Relaxed surfaces of Ag3InCl8 (C2/m)

Miller indices refer to the conventional cell with roughly a = 14.1 Å, b = 7.4 Å, c = 7.3 Å, beta = 119.2°. A slab's termination, or an adsorbate's site, needn't be the most stable one. Unless it was free, the lattice is the bulk crystal's, which may come from another functional.

A (20-1) slab (6 Ag, 16 Cl and 2 In atoms, net moment 3.4 μB), relaxed in RPBE:
24
Lattice="7.3383 0 0 -3.6691 6.925 0 0 0 23.081" pbc="T T F"
Cl -1.797 3.64 6.224
Cl 1.797 3.64 6.224
Cl 3.669 0.134 6.29
Cl 0 0.547 6.365
In 0 2.793 7.8
Ag 3.669 2.79 7.797
Ag -1.836 6.254 7.797
Ag 1.836 6.254 7.797
Cl 0 5.038 9.231
Cl 3.669 5.449 9.306
Cl 1.798 1.943 9.373
Cl 5.54 1.943 9.373
Cl -1.871 6.631 13.708
Cl 1.871 6.631 13.708
Cl 0 3.125 13.775
Cl 3.669 3.536 13.85
Ag 1.834 2.32 15.284
Ag 5.505 2.32 15.284
Ag 0 5.784 15.284
In 3.669 5.781 15.281
Cl 0 1.102 16.716
Cl 3.669 1.515 16.791
Cl -1.872 4.934 16.857
Cl 1.872 4.934 16.857

A (20-1) slab with O added as an adsorbate (6 Ag, 16 Cl, 2 In and 1 O atoms, net moment 3.5 μB), relaxed in RPBE with the first 12 atoms held:
25
Lattice="7.3383 0 0 -3.6691 6.925 0 0 0 23.081" pbc="T T F"
Cl 3.669 0.134 5.04
Cl -1.797 3.64 4.974
Cl 1.797 3.64 4.974
Cl 0 0.547 5.115
In 0 2.793 6.55
Ag 3.669 2.79 6.547
Ag -1.836 6.254 6.547
Ag 1.836 6.254 6.547
Cl 0 5.038 7.981
Cl 1.798 1.943 8.123
Cl 5.54 1.943 8.123
Cl 3.669 5.449 8.056
Cl 1.744 5.292 12.49
Cl -1.989 5.367 12.509
Cl -0.136 1.792 12.628
Cl 3.594 2.237 12.64
Ag -0.083 4.437 14.024
Ag 1.716 0.973 14.094
Ag 5.351 0.976 14.112
In 3.563 4.451 14.065
O 1.804 3.55 15.186
Cl 3.458 6.608 15.547
Cl 3.521 0.176 15.627
Cl 5.386 3.611 15.63
Cl 1.818 3.646 16.875

A (20-1) slab (6 Ag, 16 Cl and 2 In atoms, net moment 3.3 μB), relaxed in RPBE with the first 12 atoms held:
24
Lattice="7.3383 0 0 -3.6691 6.925 0 0 0 23.081" pbc="T T F"
Cl 3.669 0.134 5.04
Cl -1.797 3.64 4.974
Cl 1.797 3.64 4.974
Cl 0 0.547 5.115
In 0 2.793 6.55
Ag 3.669 2.79 6.547
Ag -1.836 6.254 6.547
Ag 1.836 6.254 6.547
Cl 0 5.038 7.981
Cl 1.798 1.943 8.123
Cl 5.54 1.943 8.123
Cl 3.669 5.449 8.056
Cl 1.939 5.632 12.423
Cl -1.806 5.651 12.432
Cl 0.055 2.131 12.489
Cl 3.749 2.549 12.566
Ag 1.894 1.322 13.991
Ag 5.562 1.321 13.992
Ag 0.062 4.782 13.995
In 3.733 4.791 14.003
Cl 0.044 0.113 15.433
Cl 3.732 0.521 15.501
Cl -1.81 3.949 15.58
Cl 1.934 3.931 15.568

A (20-1) slab with CO added as an adsorbate (6 Ag, 1 C, 16 Cl, 2 In and 1 O atoms, net moment 3.3 μB), relaxed in RPBE with the first 12 atoms held:
26
Lattice="7.3383 0 0 -3.6691 6.925 0 0 0 23.081" pbc="T T F"
Cl 3.669 0.134 5.04
Cl -1.797 3.64 4.974
Cl 1.797 3.64 4.974
Cl 0 0.547 5.115
In 0 2.793 6.55
Ag 3.669 2.79 6.547
Ag -1.836 6.254 6.547
Ag 1.836 6.254 6.547
Cl 0 5.038 7.981
Cl 1.798 1.943 8.123
Cl 5.54 1.943 8.123
Cl 3.669 5.449 8.056
Cl -1.8 6.259 12.517
Cl 1.944 6.308 12.532
Cl 0.072 2.78 12.604
Cl 3.705 3.164 12.669
Ag 1.895 1.963 14.109
Ag 5.578 1.956 14.12
Ag 0.071 5.433 14.105
In 3.738 5.414 14.084
Cl 0.109 0.734 15.535
Cl 3.718 1.157 15.614
Cl -1.81 4.549 15.662
Cl 1.947 4.595 15.68
O -0.054 6.593 19.59
C -0.045 5.713 20.316

A (20-1) slab with C added as an adsorbate (6 Ag, 1 C, 16 Cl and 2 In atoms, net moment 1.6 μB), relaxed in RPBE with the first 12 atoms held:
25
Lattice="7.3383 0 0 -3.6691 6.925 0 0 0 23.081" pbc="T T F"
Cl 3.669 0.134 5.04
Cl -1.797 3.64 4.974
Cl 1.797 3.64 4.974
Cl 0 0.547 5.115
In 0 2.793 6.55
Ag 3.669 2.79 6.547
Ag -1.836 6.254 6.547
Ag 1.836 6.254 6.547
Cl 0 5.038 7.981
Cl 1.798 1.943 8.123
Cl 5.54 1.943 8.123
Cl 3.669 5.449 8.056
Cl -2.303 6.568 12.171
Cl 1.599 6.8 12.364
Ag 1.987 1.976 12.9
Cl -0.258 3.307 13.443
Ag -0.416 6.062 14.015
In 3.2 6.052 14.038
Cl 3.572 3.606 14.052
Cl -2.476 6.919 15.682
Ag -0.737 3.161 15.759
Cl 1.456 6.148 15.904
C -1.258 2.984 17.734
Cl 4.463 3.009 18.288
Cl -0.137 2.789 19.023

A (20-1) slab (6 Ag, 16 Cl and 2 In atoms, net moment 4 μB), relaxed in r2SCAN+rVV10:
24
Lattice="7.3383 0 0 -3.6691 6.925 0 0 0 23.027" pbc="T T F"
Cl -1.795 3.78 7.173
Cl 1.795 3.78 7.173
Cl 3.669 0.302 7.273
Cl 0 0.648 7.304
Ag 3.669 2.863 8.642
In 0 2.857 8.662
Ag -1.821 6.32 8.669
Ag 1.821 6.32 8.669
Cl 0 5.056 10.045
Cl 3.669 5.411 10.03
Cl 1.816 1.942 10.134
Cl 5.522 1.942 10.134
Cl -1.853 6.632 12.893
Cl 1.853 6.632 12.893
Cl 0 3.162 12.997
Cl 3.669 3.518 12.982
Ag 1.848 2.254 14.358
Ag 5.49 2.254 14.358
Ag 0 5.711 14.385
In 3.669 5.717 14.365
Cl 0 1.001 15.723
Cl 3.669 1.347 15.753
Cl -1.874 4.794 15.854
Cl 1.874 4.794 15.854

A (40-1) slab (12 Ag, 32 Cl and 4 In atoms, net moment 7.9 μB), relaxed in r2SCAN+rVV10 with the first 16 atoms held:
48
Lattice="7.3383 0 0 -3.6691 12.3731 0 0 0 27.2068" pbc="T T F"
Cl 3.669 1.322 11.817
Cl -1.809 7.652 11.882
Cl 1.809 7.652 11.882
Cl 0 1.635 11.972
In 0 6.152 12.765
Ag 3.669 6.152 12.765
Cl 1.809 4.652 13.648
Cl 5.529 4.652 13.648
Cl 0 10.669 13.559
Cl 3.669 10.982 13.713
Ag -1.835 9.228 14.355
Ag 1.835 9.228 14.355
Cl 0 7.474 14.996
Cl 1.809 1.431 15.061
Cl 5.529 1.431 15.061
Cl 3.669 7.787 15.151
Cl 3.669 10.666 7.2
Cl 0 10.885 7.418
Ag -1.862 9.233 8.091
Ag 1.862 9.233 8.091
Cl 3.669 7.639 8.604
Cl 0 7.738 8.618
Cl 1.889 1.451 8.657
Cl 5.449 1.451 8.657
Ag 0 0.007 9.604
In 0 12.356 9.621
Cl 3.669 4.517 10.344
Cl 0 4.816 10.535
Cl -1.81 10.87 10.502
Cl 1.81 10.87 10.502
Ag 1.84 3.075 11.167
Ag 5.498 3.075 11.167
In 3.669 12.295 15.938
Ag 0 12.315 15.963
Cl 3.669 4.703 16.715
Cl 0 4.484 16.768
Cl -1.859 10.803 16.831
Cl 1.859 10.803 16.831
Ag 1.781 2.964 17.557
Ag 5.558 2.964 17.557
Cl 0 1.177 18.204
Cl 3.669 1.589 18.353
Cl -1.899 7.689 18.479
Cl 1.899 7.689 18.479
In 3.669 6.019 18.789
Ag 0 6.115 19.075
Cl 1.931 4.682 20.003
Cl 5.408 4.682 20.003

A (100) slab (6 Ag, 16 Cl and 2 In atoms, net moment 3.9 μB), relaxed in r2SCAN+rVV10 with the first 12 atoms held:
24
Lattice="7.3383 0 0 0 6.9864 0 0 0 23.1766" pbc="T T F"
Cl 3.669 0.162 9.892
Ag 1.835 2.016 10.119
Ag 5.504 2.016 10.119
Cl 3.669 3.661 10.066
Cl 0 0.37 10.172
Cl 0 3.869 10.346
Cl 1.809 5.769 12.831
Cl 5.529 5.769 12.831
In 0 4.031 12.934
Ag 3.669 4.031 12.934
Cl 1.809 2.294 13.038
Cl 5.529 2.294 13.038
Cl 1.913 1.615 7.041
Cl 5.425 1.615 7.041
Cl 1.898 5.221 7.081
Cl 5.441 5.221 7.081
Ag 0 6.898 7.327
In 3.669 6.878 7.444
Cl 0 4.299 15.546
Ag 1.863 6.09 15.719
Ag 5.475 6.09 15.719
Cl 0 0.676 15.938
Cl 3.669 4.4 15.855
Cl 3.669 0.76 15.987

A (100) slab (12 Ag, 32 Cl and 4 In atoms, net moment 7.6 μB), relaxed in r2SCAN+rVV10 with the first 12 atoms held:
48
Lattice="6.9864 0 0 0 14.6766 0 0 0 25.6613" pbc="T T F"
Cl 0.162 3.669 12.831
Cl 0.162 11.007 12.831
Cl 3.661 3.669 13.004
Cl 3.661 11.007 13.004
Cl 0.37 0 13.111
Ag 2.016 1.835 13.058
Ag 2.016 5.504 13.058
Cl 0.37 7.338 13.111
Ag 2.016 9.173 13.058
Ag 2.016 12.842 13.058
Cl 3.869 0 13.285
Cl 3.869 7.338 13.285
Cl 3.283 0 7.187
Cl 3.183 3.468 7.236
Cl 3.183 11.209 7.236
Cl 6.605 0 7.365
Cl 5.944 7.338 7.387
Ag 4.913 1.796 7.473
Ag 4.913 12.88 7.473
Cl 6.706 3.516 7.685
Ag 4.542 5.398 7.68
Ag 4.542 9.278 7.68
Cl 6.706 11.16 7.685
Cl 1.673 5.484 10.037
Cl 1.673 9.192 10.037
Cl 1.735 1.846 10.154
In 6.963 3.64 10.234
Ag 6.898 7.338 10.169
In 6.963 11.036 10.234
Cl 1.735 12.831 10.154
Ag 0.003 0 10.265
Cl 5.242 1.819 10.422
Cl 5.205 5.433 10.419
Cl 5.205 9.243 10.419
Cl 5.242 12.858 10.422
Cl 5.73 1.89 15.672
In 4.135 7.338 15.73
Cl 5.73 12.787 15.672
Cl 2.319 1.892 15.928
Ag 4.062 3.677 15.872
Ag 4.062 10.999 15.872
Cl 2.319 12.784 15.928
In 4.087 0 16.072
Cl 5.761 5.534 16.093
Cl 5.761 9.143 16.093
Cl 2.413 5.575 16.162
Cl 2.413 9.102 16.162
Cl 4.169 0 18.421
